Computed properties of CrFe3Te4 (P-43m)

This crystal was modelled from CrCu3Te4 (P-43m; itself a constructed crystal) by replacing Cu by Fe.

Method
Structure relaxed by PBEsol in the program VASP. Also run on that structure: MGGAC (VASP). Relaxed separately: the machine-learned potential MACE-MPA-0.

Computing times, on virtual CPUs of a shared Intel Xeon server
Method | k-points | One run
PBEsol (VASP) | 7×7×7 | not given
MGGAC (VASP) | 7×7×7 | not given
MACE-MPA-0 | n/a | under 1 s on 1 CPU
PBEsol+DMFT (w2dynamics) | 8×8×8 | 14 min on 8 CPUs
One run is the wall time to compute the 8-atom cell from scratch, at fixed geometry with those k-points, plus any analysis of its bands, orbitals and charges, which differs between methods. DMFT's k-points and times are for primitive cells, which can have fewer atoms, and one run covers its bands and all the iterations of its loop.

MGGAC is a meta-GGA whose exchange comes from a model hole and depends on the kinetic energy density alone. The density of states is a broadened average over interpolated bands, and can be 20% or more from the value at the Fermi level itself. The spins were started parallel, and another order may lie lower.

Properties
Property | Method and value
Formation energy (eV/atom) | PBEsol gives 0.157, MACE-MPA-0 gives 0.125
Spin moment per atom (μB) | PBEsol gives 0.93, MGGAC gives 1.25
Volume per atom (Å³) | PBEsol gives 22.54, MACE-MPA-0 gives 24.30
Bulk modulus (GPa) | MACE-MPA-0 gives 10
Density of states at E_F (states/eV per atom) | PBEsol gives 1.26, MGGAC gives 0.44

It has no band gap in PBEsol, and the states at the Fermi level are mainly Fe d. The hybrid HSE06 in the program VASP has no result, as it failed a test of convergence. Dynamical mean-field theory (PBEsol+DMFT in w2dynamics; U = 4.5 eV and J = 0.7 eV on Cr d; U = 6.6 eV and J = 0.82 eV on Fe d; a static U of 2 eV on Te p) describes the paramagnet at 600 K. Such results depend on U and J, and some true Mott insulators stay metals. The paramagnet is a bad metal, in which d electrons of Fe scatter too strongly to form quasiparticles, so it has no mass enhancement. It has unscreened d moments of up to 2.1 μB.

Stability
At 0 K, MACE-MPA-0 finds no imaginary vibration in a supercell of 64 atoms. In PBEsol it is unstable against its elements.

Structure
Cubic, P-43m (No. 215), with a = 5.649 Å
Cr 1b (1/2, 1/2, 1/2)
Fe 3c (0, 1/2, 1/2)
Te 4e (0.238, 0.238, 0.238)